Relaxed structures from a DFT study of C on Si's site near the interface of nitrided SiO2 on 4H-SiC(11-20)

They can include metastable forms and reference structures, such as a clean host or a free molecule. Learned potentials proposed many of the starting structures, and made any amorphous part.

A periodic cell (C69H4N12O60Si106, charge +2), relaxed in r2SCAN:
251
Lattice="10.6618 0 0 0 10.0772 0 0.2082 1.0451 27.3764" pbc="T T T"
C 2.719 2.14 0.544
Si 2.66 0.188 0.57
Si 0.932 2.9 0.612
Si 6.202 7.822 0.63
Si 8.083 0.283 0.714
C 6.335 9.665 0.695
Si 6.28 2.769 0.763
Si 4.607 5.227 0.759
Si 9.914 5.449 0.755
Si 0.953 7.912 0.772
N 7.878 2.047 0.923
N 6.222 4.525 0.881
N 0.836 4.677 0.87
N 4.657 7.001 0.913
N 1.033 9.643 0.861
N 9.972 7.288 1.133
C 0.031 2.122 2.126
C 8.906 4.665 2.128
C 3.634 9.652 2.113
Si 0.125 0.242 2.186
Si 5.396 0.242 2.19
C 5.35 2.114 2.236
Si 3.583 2.731 2.185
Si 8.906 2.745 2.168
C 3.583 4.63 2.206
Si 7.118 5.216 2.197
Si 1.823 5.273 2.196
C 6.926 7.067 2.152
C 1.88 7.161 2.201
Si 3.66 7.756 2.201
C 9.048 9.459 2.195
C 9.432 7.936 2.274
C 9.75 7.27 3.59
Si 2.745 0.225 3.71
Si 8.092 0.187 3.743
C 2.694 2.119 3.715
C 8.075 2.108 3.732
Si 0.916 2.754 3.723
C 0.924 4.658 3.736
Si 9.807 5.291 3.689
Si 1.008 7.822 3.738
C 0.958 9.693 3.749
C 6.295 9.674 3.723
Si 6.269 2.726 3.76
C 6.267 4.62 3.767
Si 4.482 5.249 3.762
C 4.487 7.157 3.771
Si 6.269 7.8 3.755
C 8.938 4.668 5.246
Si 0.069 0.245 5.298
Si 5.399 0.234 5.28
C 0.054 2.135 5.27
C 5.379 2.121 5.286
Si 3.597 2.744 5.278
Si 8.943 2.755 5.277
C 3.592 4.633 5.286
Si 1.815 5.261 5.288
Si 7.155 5.272 5.287
C 1.817 7.162 5.277
C 7.164 7.168 5.264
Si 3.61 7.798 5.303
Si 8.924 7.826 5.255
C 3.618 9.68 5.261
C 8.952 9.692 5.29
C 2.715 2.13 6.817
C 8.05 2.145 6.816
Si 0.941 2.756 6.825
Si 6.268 2.759 6.825
C 0.935 4.643 6.819
C 6.269 4.647 6.818
Si 4.49 5.271 6.828
Si 9.827 5.278 6.81
C 4.494 7.169 6.824
C 9.829 7.173 6.771
Si 0.938 7.802 6.826
Si 6.272 7.798 6.819
C 0.95 9.685 6.826
C 6.28 9.684 6.811
Si 2.725 10.317 6.823
Si 8.053 10.327 6.829
C 8.937 4.649 8.345
C 1.833 7.171 8.343
C 7.168 7.172 8.337
Si 8.94 7.8 8.342
C 5.381 2.135 8.35
C 10.714 2.133 8.355
Si 3.605 2.757 8.37
Si 8.938 2.761 8.369
C 3.603 4.645 8.357
Si 1.828 5.275 8.363
Si 7.162 5.279 8.361
Si 3.61 7.799 8.371
C 3.611 9.686 8.356
C 8.945 9.687 8.353
Si 5.387 10.32 8.356
Si 10.721 10.319 8.38
C 2.714 2.134 9.91
C 8.046 2.136 9.903
Si 0.934 2.753 9.909
Si 6.267 2.763 9.893
C 0.939 4.642 9.892
C 6.274 4.651 9.891
Si 4.498 5.28 9.899
Si 9.824 5.274 9.898
C 4.508 7.176 9.898
C 9.837 7.17 9.867
Si 0.953 7.797 9.893
Si 6.285 7.802 9.887
C 0.949 9.684 9.919
C 6.28 9.688 9.877
Si 2.725 10.317 9.916
Si 8.057 10.32 9.904
C 5.385 2.147 11.419
C 10.708 2.129 11.44
C 8.928 4.641 11.44
C 3.62 4.656 11.43
Si 1.833 5.267 11.433
Si 7.152 5.285 11.439
C 1.85 7.173 11.407
C 7.179 7.181 11.407
Si 8.966 7.801 11.422
C 8.944 9.691 11.436
Si 5.402 10.325 11.419
Si 8.923 2.747 11.465
Si 3.595 2.765 11.462
Si 3.633 7.8 11.454
C 3.613 9.695 11.454
Si 10.722 10.311 11.483
C 9.89 7.171 12.945
C 2.672 2.146 13.039
C 8.025 2.128 13.038
Si 0.894 2.722 13.018
Si 6.254 2.773 12.983
C 0.935 4.626 12.975
C 6.27 4.662 13.011
Si 4.484 5.291 13.001
Si 9.845 5.283 12.963
C 4.554 7.173 13.011
Si 0.999 7.793 12.976
Si 6.323 7.801 12.978
C 6.297 9.693 12.951
Si 2.712 10.34 13.014
Si 8.073 10.303 13.015
C 0.954 9.678 13.077
N 2.02 7.107 14.228
N 10.578 2.005 14.323
N 5.229 2.143 14.252
N 3.493 4.626 14.306
N 7.33 7.138 14.265
N 9.018 9.579 14.339
Si 1.884 5.373 14.418
Si 8.939 7.82 14.441
Si 5.358 10.458 14.386
Si 8.995 2.768 14.546
Si 3.649 2.874 14.483
C 9.002 4.671 14.548
Si 7.243 5.378 14.472
Si 3.595 7.825 14.489
C 3.657 9.69 14.486
Si 10.606 10.332 14.578
H 3.152 10.043 15.396
O 6.369 10.12 15.585
O 0.919 5.159 15.728
O 9.654 7.116 15.739
H 8.41 2.265 15.806
O 6.457 4.931 15.805
Si 9.982 5.505 15.931
O 4.184 7.312 15.905
O 3.152 2.522 16.003
O 0.443 9.887 16.082
O 4.156 4.686 17.119
Si 5.739 5.052 17.236
Si 6.396 10.022 17.176
Si 3.335 3.329 17.425
O 9.536 5.074 17.421
Si 4.637 7.597 17.434
O 5.128 9.125 17.608
O 7.772 9.344 17.612
Si 0.53 9.976 17.724
O 6.401 1.42 17.779
O 5.845 6.571 17.764
O 0.38 1.455 18.098
O 1.89 3.589 18.067
O 6.41 4.004 18.255
O 1.956 9.445 18.268
O 4.217 2.519 18.525
O 3.421 7.338 18.462
O 10.079 9.154 18.584
Si 5.828 2.573 18.729
Si 0.932 2.668 18.993
Si 9.866 5.029 19.007
Si 8.527 9.293 19.035
O 0.431 6.044 19.339
Si 2.745 8.514 19.342
O 10.311 3.538 19.444
O 7.891 8.033 19.82
O 8.612 5.497 19.93
O 8.269 10.598 19.973
O 3.951 9.319 20.057
O 1.813 2.149 20.242
O 6.308 2.337 20.238
O 1.787 7.921 20.507
Si 0.665 6.798 20.758
Si 8.435 6.873 20.789
Si 7.205 1.216 20.986
O 9.903 7.402 21.262
Si 4.556 9.786 21.472
O 6.141 10.157 21.482
Si 2.346 1.835 21.713
O 3.737 1.044 21.842
O 1.05 5.733 21.929
O 7.473 6.642 22.065
O 8.047 1.979 22.157
O 1.164 0.973 22.434
O 4.267 8.59 22.534
O 2.624 3.172 22.596
O 9.684 4.146 22.679
O 7.008 4.236 23
Si 8.334 3.296 23.064
Si 0.198 5.173 23.186
Si 6.849 5.816 23.319
O 5.312 6.322 23.591
Si 4.909 7.892 23.83
O 10.224 6.377 24.041
O 6.338 8.598 24.045
Si 1.007 10.846 24.02
Si 2.315 3.378 24.163
O 1.221 4.543 24.267
O 10.12 10.724 24.395
O 1.875 9.578 24.495
O 8.611 2.814 24.607
O 7.703 6.034 24.703
O 1.647 2.044 24.797
O 8.88 8.335 24.961
O 7.537 10.575 25.044
O 3.615 3.706 25.062
Si 9.102 6.743 25.106
O 3.969 8.2 25.144
Si 7.417 8.979 25.139
Si 8.908 1.342 25.18
Si 2.804 9.161 25.732
Si 4.056 3.966 26.579
O 9.52 6.366 26.644
O 6.932 8.387 26.575
O 3.38 10.454 26.613
O 9.232 1.245 26.775
O 5.597 3.413 26.82
H 0.382 3.651 26.761
O 4.132 5.594 26.822
O 1.796 8.39 26.776
H 6.06 11.102 27.166

A periodic cell (C69H4N12O60Si106, charge +2), relaxed in r2SCAN:
251
Lattice="10.6618 0 0 0 10.0772 0 0.2082 1.0451 27.3764" pbc="T T T"
C 2.698 2.143 0.543
Si 2.603 0.165 0.575
Si 0.908 2.896 0.61
Si 8.032 0.32 0.726
Si 9.877 5.458 0.714
Si 6.302 7.814 0.724
C 6.304 9.675 0.701
Si 6.278 2.834 0.766
Si 4.62 5.286 0.766
Si 0.835 7.879 0.801
N 7.851 2.091 0.923
N 6.237 4.597 0.906
N 0.817 4.67 0.861
N 0.976 9.623 0.864
N 4.723 7.027 0.954
N 9.871 7.223 1.078
C 10.67 2.107 2.127
C 8.922 4.642 2.125
C 3.608 9.667 2.113
Si 0.044 0.206 2.178
Si 5.371 0.262 2.18
C 5.335 2.146 2.235
Si 3.564 2.75 2.17
Si 8.898 2.759 2.16
C 3.575 4.649 2.204
Si 1.806 5.294 2.169
Si 7.195 5.309 2.189
C 1.87 7.17 2.193
C 7.407 7.23 2.172
Si 3.662 7.763 2.182
C 8.994 7.791 2.242
C 8.963 9.504 2.182
C 9.735 7.249 3.603
Si 2.717 0.225 3.692
Si 8.069 0.209 3.717
C 2.681 2.127 3.712
C 8.06 2.127 3.737
Si 0.896 2.756 3.697
Si 6.264 2.767 3.739
C 0.915 4.658 3.733
C 6.284 4.67 3.747
Si 4.488 5.283 3.736
Si 9.791 5.309 3.676
C 4.534 7.181 3.748
Si 0.932 7.81 3.711
Si 6.336 7.809 3.714
C 0.934 9.693 3.743
C 6.276 9.693 3.722
Si 8.936 7.818 5.245
Si 0.06 0.244 5.279
Si 5.392 0.245 5.262
C 0.046 2.137 5.27
C 5.376 2.141 5.279
Si 3.588 2.758 5.253
Si 8.93 2.764 5.264
C 3.599 4.647 5.277
C 8.938 4.66 5.253
Si 1.814 5.279 5.26
Si 7.154 5.293 5.274
C 1.819 7.173 5.255
C 7.169 7.183 5.275
Si 3.62 7.804 5.266
C 3.609 9.691 5.253
C 8.94 9.694 5.278
C 2.718 2.136 6.813
C 8.049 2.144 6.82
Si 0.936 2.762 6.804
Si 6.264 2.768 6.809
C 0.944 4.647 6.814
C 6.275 4.654 6.818
Si 4.489 5.282 6.809
Si 9.826 5.284 6.792
C 4.496 7.176 6.814
C 9.838 7.174 6.777
Si 0.954 7.803 6.807
Si 6.279 7.808 6.809
C 0.947 9.688 6.822
C 6.275 9.693 6.805
Si 2.727 10.321 6.809
Si 8.056 10.328 6.816
C 5.388 2.139 8.35
C 8.948 4.65 8.346
Si 1.831 5.279 8.349
Si 7.164 5.285 8.349
C 1.843 7.172 8.339
C 7.174 7.176 8.336
Si 8.954 7.801 8.339
C 8.95 9.687 8.349
C 10.721 2.134 8.355
Si 3.604 2.762 8.356
Si 8.938 2.763 8.357
C 3.615 4.649 8.353
Si 3.622 7.803 8.363
C 3.614 9.69 8.352
Si 0.068 10.32 8.374
Si 5.395 10.325 8.351
C 2.726 2.135 9.909
C 8.056 2.135 9.904
Si 0.941 2.755 9.901
Si 6.273 2.766 9.886
C 0.953 4.642 9.891
C 6.287 4.652 9.891
Si 4.504 5.282 9.892
Si 9.831 5.274 9.891
C 4.519 7.177 9.896
C 9.85 7.169 9.868
Si 0.968 7.797 9.893
Si 6.3 7.803 9.888
C 0.958 9.684 9.918
C 6.289 9.688 9.874
Si 2.737 10.318 9.916
Si 8.068 10.321 9.904
C 5.4 2.146 11.418
C 10.724 2.127 11.44
C 8.944 4.64 11.44
C 3.637 4.656 11.43
Si 1.845 5.265 11.431
Si 7.163 5.283 11.439
C 1.864 7.17 11.408
C 7.193 7.178 11.409
Si 8.982 7.798 11.427
C 8.959 9.687 11.434
Si 5.416 10.325 11.423
Si 8.935 2.746 11.462
Si 3.605 2.765 11.459
Si 3.65 7.799 11.458
C 3.626 9.694 11.454
Si 10.738 10.31 11.489
C 9.907 7.167 12.947
C 6.313 9.688 12.95
C 2.69 2.145 13.037
C 8.043 2.124 13.036
Si 0.912 2.719 13.018
Si 6.269 2.77 12.984
C 0.952 4.624 12.975
C 6.287 4.659 13.013
Si 4.499 5.287 13.002
Si 9.859 5.278 12.965
C 4.571 7.17 13.013
Si 1.016 7.789 12.983
Si 6.339 7.796 12.984
Si 2.728 10.339 13.02
Si 8.088 10.3 13.021
C 0.969 9.675 13.078
N 2.038 7.102 14.23
N 10.597 2.001 14.324
N 5.246 2.137 14.252
N 3.511 4.623 14.305
N 7.347 7.132 14.269
N 9.037 9.572 14.337
Si 1.903 5.367 14.421
Si 8.955 7.811 14.449
Si 5.374 10.453 14.39
Si 9.014 2.765 14.546
Si 3.665 2.872 14.484
C 9.018 4.665 14.548
Si 7.257 5.371 14.48
Si 3.612 7.82 14.496
C 3.673 9.686 14.487
Si 10.627 10.328 14.591
H 3.172 10.038 15.4
O 6.385 10.099 15.581
O 0.935 5.151 15.727
O 9.674 7.108 15.741
H 8.426 2.249 15.8
O 6.47 4.923 15.81
Si 9.997 5.495 15.938
O 4.202 7.306 15.907
O 3.157 2.514 15.995
O 0.458 9.88 16.09
O 4.163 4.67 17.114
Si 5.745 5.037 17.243
Si 6.408 10.009 17.177
Si 3.337 3.316 17.426
O 9.536 5.056 17.415
Si 4.645 7.586 17.444
O 5.139 9.114 17.608
O 7.787 9.334 17.603
Si 0.541 9.965 17.741
O 6.407 1.414 17.758
O 5.85 6.556 17.767
O 0.391 1.444 18.104
O 1.893 3.576 18.065
O 6.412 3.985 18.257
O 1.967 9.431 18.281
O 4.219 2.496 18.515
O 3.421 7.324 18.456
O 10.084 9.141 18.584
Si 5.829 2.551 18.727
Si 0.937 2.66 19.005
Si 9.858 5.016 19.008
Si 8.53 9.275 19.036
O 0.42 6.036 19.327
O 10.308 3.525 19.436
Si 2.748 8.49 19.357
O 7.885 8.01 19.8
O 8.6 5.48 19.923
O 8.261 10.577 19.97
O 3.962 9.274 20.075
O 6.296 2.3 20.233
O 1.812 2.15 20.256
O 1.781 7.893 20.508
Si 0.65 6.776 20.756
Si 8.419 6.856 20.787
Si 7.196 1.186 20.993
O 9.889 7.389 21.249
Si 4.553 9.762 21.495
O 6.14 10.124 21.49
Si 2.349 1.829 21.73
O 3.74 1.034 21.824
O 1.026 5.696 21.911
O 7.443 6.637 22.05
O 8.03 1.958 22.153
O 1.169 0.97 22.451
O 2.643 3.163 22.608
O 4.252 8.59 22.573
O 9.661 4.112 22.658
O 6.979 4.226 22.959
Si 8.301 3.283 23.056
Si 10.832 5.139 23.173
Si 6.814 5.803 23.304
O 5.278 6.308 23.581
Si 4.87 7.871 23.875
O 10.186 6.349 24.002
Si 1 10.843 24.041
O 6.295 8.564 24.13
Si 2.314 3.375 24.174
O 1.19 4.513 24.254
O 10.109 10.759 24.41
O 1.832 9.554 24.511
O 8.556 2.814 24.601
O 7.671 6.003 24.682
O 1.675 2.03 24.809
O 8.866 8.294 24.952
O 7.534 10.548 25.035
O 3.6 3.748 25.074
Si 9.078 6.699 25.093
Si 8.878 1.35 25.189
O 3.898 8.154 25.166
Si 7.416 8.955 25.183
Si 2.738 9.122 25.766
Si 4.041 4.001 26.594
O 9.5 6.248 26.603
O 6.996 8.392 26.643
O 3.325 10.421 26.629
O 9.184 1.286 26.782
O 5.59 3.472 26.829
H 0.362 3.637 26.76
O 4.127 5.628 26.845
O 1.712 8.369 26.798
H 5.99 11.041 27.168

A periodic cell (C69H4N12O60Si106, charge +1, net moment 1 μB), relaxed in r2SCAN:
251
Lattice="10.6618 0 0 0 10.0772 0 0.2082 1.0451 27.3764" pbc="T T T"
C 2.712 2.139 0.549
Si 2.616 0.163 0.586
Si 0.923 2.895 0.622
Si 8.043 0.317 0.736
Si 9.897 5.448 0.726
Si 6.316 7.808 0.733
C 6.318 9.67 0.706
Si 6.292 2.829 0.777
Si 4.637 5.278 0.777
Si 0.849 7.872 0.809
N 7.868 2.086 0.924
N 6.255 4.593 0.905
N 0.836 4.668 0.858
N 0.989 9.618 0.866
N 4.737 7.022 0.955
N 9.885 7.217 1.078
C 0.023 2.103 2.129
C 8.935 4.638 2.128
C 3.622 9.662 2.116
Si 0.056 0.202 2.183
Si 5.382 0.258 2.185
C 5.349 2.142 2.237
Si 3.58 2.746 2.182
Si 8.912 2.754 2.167
C 3.589 4.646 2.206
Si 1.818 5.285 2.179
Si 7.209 5.301 2.197
C 1.885 7.165 2.194
C 7.421 7.224 2.174
Si 3.674 7.757 2.187
C 9.006 7.783 2.245
C 8.976 9.5 2.184
C 9.746 7.245 3.607
Si 2.724 0.222 3.695
Si 8.078 0.205 3.72
C 2.691 2.124 3.715
C 8.071 2.123 3.738
Si 0.908 2.753 3.706
Si 6.275 2.763 3.746
C 0.927 4.656 3.734
C 6.295 4.667 3.749
Si 4.499 5.277 3.744
Si 9.804 5.302 3.686
Si 0.94 7.805 3.712
Si 6.346 7.805 3.717
C 0.946 9.689 3.745
C 6.286 9.69 3.725
C 4.545 7.178 3.75
Si 8.942 7.813 5.244
Si 0.065 0.241 5.278
Si 5.398 0.242 5.262
C 0.053 2.135 5.271
C 5.383 2.139 5.279
Si 3.596 2.755 5.26
Si 8.938 2.76 5.271
C 3.606 4.646 5.278
C 8.943 4.658 5.254
Si 1.821 5.274 5.266
Si 7.162 5.289 5.28
C 1.826 7.17 5.258
C 7.176 7.18 5.279
Si 3.625 7.8 5.266
C 3.616 9.688 5.255
C 8.947 9.691 5.28
C 2.721 2.135 6.813
C 8.052 2.143 6.82
Si 0.939 2.759 6.809
Si 6.267 2.765 6.814
C 0.946 4.646 6.814
C 6.277 4.653 6.82
Si 4.492 5.28 6.815
Si 9.829 5.281 6.798
C 4.499 7.176 6.817
C 9.84 7.173 6.78
Si 0.956 7.8 6.804
Si 6.281 7.805 6.808
C 0.95 9.687 6.823
C 6.278 9.691 6.808
Si 2.729 10.319 6.807
Si 8.059 10.325 6.814
C 8.945 4.65 8.347
C 1.841 7.173 8.341
C 7.173 7.177 8.339
Si 8.953 7.8 8.336
Si 5.394 10.324 8.348
C 5.386 2.139 8.35
C 10.719 2.134 8.355
Si 3.603 2.761 8.36
Si 8.937 2.762 8.361
C 3.612 4.649 8.355
Si 1.829 5.279 8.352
Si 7.163 5.285 8.354
Si 3.62 7.802 8.36
C 3.613 9.69 8.354
C 8.949 9.688 8.351
Si 0.066 10.319 8.37
C 2.719 2.136 9.909
C 8.05 2.137 9.905
Si 0.935 2.755 9.902
Si 6.268 2.766 9.889
C 0.946 4.644 9.891
C 6.28 4.654 9.893
Si 4.5 5.283 9.894
Si 9.826 5.276 9.894
C 4.515 7.179 9.897
C 9.844 7.171 9.871
Si 0.963 7.797 9.888
Si 6.295 7.804 9.884
C 0.953 9.685 9.919
C 6.284 9.69 9.876
Si 2.731 10.318 9.91
Si 8.065 10.32 9.9
C 5.39 2.149 11.42
C 10.713 2.13 11.44
C 8.932 4.642 11.441
C 3.627 4.658 11.431
Si 1.837 5.268 11.429
Si 7.155 5.287 11.438
C 1.856 7.174 11.408
C 7.185 7.183 11.411
Si 8.973 7.801 11.421
C 8.95 9.691 11.437
Si 5.408 10.326 11.418
Si 8.926 2.748 11.463
Si 3.597 2.766 11.458
Si 3.639 7.8 11.451
C 3.619 9.697 11.454
Si 10.728 10.31 11.482
C 9.896 7.171 12.948
C 2.676 2.146 13.037
C 8.029 2.127 13.037
Si 0.899 2.722 13.015
Si 6.258 2.772 12.983
C 0.939 4.626 12.974
C 6.274 4.662 13.014
Si 4.488 5.291 12.999
Si 9.85 5.283 12.961
C 4.561 7.173 13.012
Si 1.004 7.79 12.975
Si 6.328 7.799 12.978
C 6.303 9.693 12.951
Si 2.716 10.339 13.012
Si 8.079 10.3 13.015
C 0.959 9.678 13.078
N 2.023 7.106 14.232
N 10.584 2.004 14.324
N 5.233 2.141 14.254
N 3.498 4.626 14.308
N 7.333 7.137 14.27
N 9.022 9.578 14.343
Si 1.889 5.371 14.415
Si 8.944 7.817 14.439
Si 5.36 10.455 14.382
Si 9 2.767 14.542
Si 3.652 2.874 14.477
C 9.005 4.669 14.546
Si 7.246 5.378 14.473
Si 3.598 7.822 14.485
C 3.661 9.687 14.484
Si 10.611 10.329 14.579
H 3.154 10.041 15.393
O 6.365 10.109 15.584
O 0.923 5.154 15.727
O 9.658 7.112 15.741
H 8.415 2.263 15.802
O 6.464 4.928 15.81
Si 9.985 5.501 15.927
O 4.19 7.31 15.903
O 3.147 2.519 15.996
O 0.449 9.89 16.089
O 4.155 4.676 17.119
Si 5.738 5.043 17.237
Si 6.394 10.012 17.174
Si 3.33 3.32 17.42
O 9.53 5.064 17.413
Si 4.634 7.589 17.435
O 5.128 9.116 17.614
O 7.772 9.335 17.605
Si 0.534 9.97 17.732
O 6.399 1.413 17.77
O 5.839 6.56 17.768
O 0.389 1.447 18.115
O 1.889 3.582 18.07
O 6.403 3.991 18.258
O 1.957 9.435 18.285
O 4.211 2.502 18.515
O 3.412 7.326 18.454
O 10.076 9.149 18.582
Si 5.821 2.557 18.726
Si 0.934 2.667 19.008
Si 9.856 5.023 19.001
Si 8.523 9.282 19.032
O 0.419 6.041 19.326
O 10.305 3.533 19.438
Si 2.743 8.493 19.353
O 7.884 8.019 19.808
O 8.6 5.488 19.922
O 8.257 10.586 19.967
O 3.957 9.274 20.076
O 6.29 2.311 20.234
O 1.809 2.167 20.266
O 1.78 7.895 20.51
Si 0.65 6.778 20.756
Si 8.42 6.862 20.789
Si 7.193 1.195 20.989
O 9.891 7.393 21.251
Si 4.552 9.763 21.494
O 6.139 10.13 21.485
Si 2.35 1.836 21.736
O 3.739 1.035 21.82
O 1.026 5.696 21.909
O 8.029 1.964 22.15
O 7.447 6.639 22.053
O 1.172 0.976 22.456
O 2.655 3.165 22.618
O 4.261 8.591 22.573
O 9.669 4.109 22.662
O 6.988 4.231 22.962
Si 8.307 3.283 23.06
Si 0.176 5.14 23.176
Si 6.823 5.808 23.312
O 5.285 6.311 23.581
Si 4.878 7.874 23.879
O 10.188 6.349 24.002
Si 1.006 10.847 24.048
O 6.306 8.563 24.129
Si 2.326 3.38 24.185
O 1.203 4.521 24.253
O 10.115 10.761 24.408
O 1.846 9.561 24.512
O 8.561 2.811 24.601
O 7.68 6.005 24.686
O 1.675 2.037 24.812
O 8.874 8.293 24.952
O 7.541 10.546 25.026
O 3.611 3.747 25.083
Si 9.088 6.699 25.105
Si 8.883 1.347 25.196
O 3.904 8.158 25.164
Si 7.424 8.954 25.189
Si 2.746 9.127 25.774
Si 4.056 3.997 26.608
O 9.517 6.247 26.606
O 7.003 8.392 26.643
O 3.336 10.426 26.628
O 9.19 1.277 26.783
O 5.606 3.466 26.833
H 0.382 3.631 26.769
O 4.147 5.624 26.847
O 1.719 8.372 26.795
H 6.001 11.037 27.174
